Relaxed structures: P63/mmc Cr2AlC(0001) on P4mm PbTiO3(100)

14 cells of Cr2AlC(0001) on 6 of PbTiO3(100), with [11-20] along [011]; the film is strained by +1.3% and −1.4% in the plane and −0.1% along its normal. The learned potential PET-MAD placed the film on the substrate, for up to three pairs of terminations. DFT then relaxed up to 6 Å on each side of the interface, with the rest of the substrate held and the rest of the film rigid, and the same atoms of each slab alone.

The interface (Al28C28Cr56O90Pb30Ti30), relaxed in r2SCAN+rVV10:
262
Lattice="3.8953 4.1329 0 -11.686 12.3988 0 0 0 44.8" pbc="T T F"
O 0.003 2.51 7.207
O -3.892 6.643 7.207
O 0.003 6.643 7.207
O -7.788 10.776 7.207
O -3.892 10.776 7.207
O -7.788 14.909 7.207
O -1.947 4.601 7.317
O 1.948 4.601 7.317
O -5.842 8.734 7.317
O -1.947 8.734 7.317
O -9.738 12.867 7.317
O -5.842 12.867 7.317
Ti -1.95 2.236 7.396
Ti 1.945 2.236 7.396
Ti -5.845 6.369 7.396
Ti -1.95 6.369 7.396
Ti -9.74 10.502 7.396
Ti -5.845 10.502 7.396
Pb 0 0.076 9.06
Pb -3.896 4.209 9.06
Pb 0 4.209 9.06
Pb -7.791 8.342 9.06
Pb -3.896 8.342 9.06
Pb -7.791 12.475 9.06
O -1.948 2.512 9.205
O 1.948 2.512 9.205
O -5.843 6.645 9.205
O -1.948 6.645 9.205
O -9.738 10.778 9.205
O -5.843 10.778 9.205
Ti -1.954 2.227 11.191
Ti 1.941 2.227 11.191
O 0.001 2.549 11.168
O -1.949 4.594 11.171
O 1.946 4.594 11.171
Ti -5.849 6.36 11.191
Ti -1.954 6.36 11.191
O -3.894 6.682 11.168
O 0.001 6.682 11.168
O -5.844 8.727 11.171
O -1.949 8.727 11.171
Ti -9.745 10.492 11.191
Ti -5.849 10.492 11.191
O -7.79 10.815 11.168
O -3.894 10.815 11.168
O -9.74 12.86 11.171
O -5.844 12.86 11.171
O -7.79 14.948 11.168
Pb 0 0.016 13.104
O -1.948 2.542 13.104
O 1.948 2.543 13.104
Pb -3.895 4.149 13.104
Pb 0 4.149 13.104
O -5.843 6.676 13.104
O -1.948 6.676 13.104
Pb -7.791 8.282 13.104
Pb -3.895 8.282 13.104
O -9.738 10.808 13.104
O -5.843 10.808 13.104
Pb -7.791 12.415 13.104
Ti -1.948 2.231 15.052
Ti 1.948 2.231 15.052
O 0 2.543 15.052
O -1.948 4.576 15.052
O 1.948 4.576 15.052
Ti -5.843 6.364 15.052
Ti -1.948 6.364 15.052
O -3.895 6.676 15.052
O 0 6.676 15.052
O -5.843 8.709 15.052
O -1.948 8.709 15.052
Ti -9.738 10.496 15.052
Ti -5.843 10.496 15.052
O -7.791 10.808 15.052
O -3.895 10.808 15.052
O -9.738 12.842 15.052
O -5.843 12.842 15.052
O -7.791 14.941 15.052
Pb 0 0.016 17
O -1.948 2.542 17
O 1.948 2.543 17
Pb -3.895 4.149 17
Pb 0 4.149 17
O -5.843 6.676 17
O -1.948 6.676 17
Pb -7.791 8.282 17
Pb -3.895 8.282 17
O -9.738 10.808 17
O -5.843 10.808 17
Pb -7.791 12.415 17
Ti -1.948 2.231 18.947
Ti 1.948 2.231 18.947
O 0 2.543 18.947
O -1.948 4.576 18.947
O 1.948 4.576 18.947
Ti -5.843 6.364 18.947
Ti -1.948 6.364 18.947
O -3.895 6.676 18.947
O 0 6.676 18.947
O -5.843 8.709 18.947
O -1.948 8.709 18.947
Ti -9.738 10.496 18.947
Ti -5.843 10.496 18.947
O -7.791 10.808 18.947
O -3.895 10.808 18.947
O -9.738 12.842 18.947
O -5.843 12.842 18.947
O -7.791 14.941 18.947
Pb -0.069 4.201 20.848
Pb -7.882 12.547 20.81
O -1.959 2.498 20.86
O 2.076 2.486 20.914
Pb 3.729 4.239 20.889
O -5.886 6.709 20.91
O -1.935 6.688 20.856
Pb -3.837 8.237 20.879
Pb -7.647 8.27 20.868
Pb -0.013 8.267 20.857
O -9.748 10.802 20.929
O -5.867 10.765 20.931
O -1.981 4.533 22.607
O 0.012 2.608 22.656
O -3.903 6.689 22.701
Ti -9.706 10.5 22.735
Ti -5.818 10.683 22.748
O -0.004 6.586 22.84
O -1.971 8.626 22.838
O -5.866 12.821 22.825
Ti -1.946 2.331 22.874
O 2.094 4.619 22.89
Ti -5.838 6.287 22.94
Ti -1.961 6.338 22.889
O -3.884 10.805 22.937
Ti 1.871 2.284 22.965
O -7.813 10.753 22.982
O -9.88 12.795 23.01
O -5.75 8.863 23.116
O -7.754 14.897 23.09
Pb 0.076 0.12 24.626
Pb -0.002 4.313 24.617
Pb -3.774 4.4 24.628
Pb -4.046 8.34 24.605
O -1.759 2.803 24.733
O 1.58 2.5 24.783
O -2.204 6.163 24.772
O -5.516 6.475 24.78
Pb -7.712 8.569 24.771
Pb -7.843 12.722 24.838
O -9.934 10.719 25.633
O -5.655 10.701 25.681
Cr 1.307 2.598 26.86
Cr -1.596 3.133 26.883
Cr -2.354 5.934 26.875
Cr -5.235 6.457 26.881
Cr 0.416 5.295 27.031
Cr 3.185 4.656 27.055
Cr -0.48 7.905 27.07
Cr -3.248 8.544 27.067
Cr -5.987 9.271 27.069
Cr -8.88 9.781 27.108
Cr -4.242 11.13 27.095
Cr -6.722 11.66 27.131
Cr -9.632 12.202 27.053
Cr -7.506 14.464 27.062
C -0.302 2.143 27.925
C -1.202 4.76 27.916
C -3.961 5.408 27.925
C -9.209 13.914 27.935
C 1.599 4.156 28
C 0.779 6.858 28.043
C -4.834 8.013 28.001
C -7.593 8.623 28.03
C -2.862 10.126 28.013
C -2.049 7.433 28.051
C -7.297 16.007 28.146
C -8.378 11.279 28.157
C -6.469 13.312 28.162
C -5.637 10.677 28.329
Cr 0.015 3.682 29.042
Cr -2.736 4.314 29.044
Cr 0.888 1.091 29.079
Cr 2.779 3.088 29.102
Cr 1.994 5.769 29.081
Cr -0.829 6.324 29.092
Cr -3.617 6.921 29.074
Cr -6.375 7.532 29.091
Cr -1.638 9.039 29.089
Cr -8.067 12.878 29.145
Cr -4.396 9.551 29.189
Cr -7.243 10.147 29.215
Cr -9.983 10.788 29.237
Cr -5.223 12.298 29.221
Al 1.227 2.639 31.197
Al -1.533 3.224 31.174
Al 3.202 4.698 31.188
Al 0.415 5.27 31.179
Al -2.375 5.856 31.19
Al -5.144 6.459 31.198
Al -0.403 7.934 31.177
Al -3.17 8.494 31.213
Al -5.979 9.088 31.234
Al -4.002 11.174 31.23
Al -6.832 11.783 31.239
Al -9.61 12.401 31.225
Al -7.684 14.436 31.231
Al -8.768 9.713 31.273
Cr 0.866 1.041 33.288
Cr 2.814 3.108 33.288
Cr 0.032 3.698 33.288
Cr -2.751 4.289 33.288
Cr 1.979 5.765 33.288
Cr -0.803 6.355 33.288
Cr -3.585 6.946 33.288
Cr -6.368 7.536 33.288
Cr -1.638 9.012 33.288
Cr -4.42 9.602 33.288
Cr -7.203 10.193 33.288
Cr -9.985 10.783 33.288
Cr -5.255 12.259 33.288
Cr -8.037 12.85 33.288
C -0.345 2.12 34.37
C 1.603 4.186 34.37
C -1.18 4.777 34.37
C -3.962 5.367 34.37
C 0.768 6.843 34.37
C -2.014 7.434 34.37
C -4.797 8.024 34.37
C -7.579 8.615 34.37
C -2.849 10.091 34.37
C -5.631 10.681 34.37
C -8.414 11.272 34.37
C -6.466 13.338 34.37
C -9.249 13.928 34.37
C -7.301 15.995 34.37
Cr 1.227 2.611 35.429
Cr -1.555 3.201 35.429
Cr 3.175 4.677 35.429
Cr 0.392 5.268 35.429
Cr -2.39 5.858 35.429
Cr -5.172 6.449 35.429
Cr -0.442 7.925 35.429
Cr -3.225 8.515 35.429
Cr -6.007 9.105 35.429
Cr -8.789 9.696 35.429
Cr -4.059 11.172 35.429
Cr -6.842 11.762 35.429
Cr -9.624 12.353 35.429
Cr -7.677 14.419 35.429
Al 0.851 1.029 37.603
Al 2.799 3.095 37.603
Al 0.017 3.686 37.603
Al -2.766 4.276 37.603
Al 1.964 5.752 37.603
Al -0.818 6.343 37.603
Al -3.6 6.933 37.603
Al -6.383 7.523 37.603
Al -1.653 8.999 37.603
Al -4.435 9.59 37.603
Al -7.217 10.18 37.603
Al -10 10.771 37.603
Al -5.27 12.247 37.603
Al -8.052 12.837 37.603
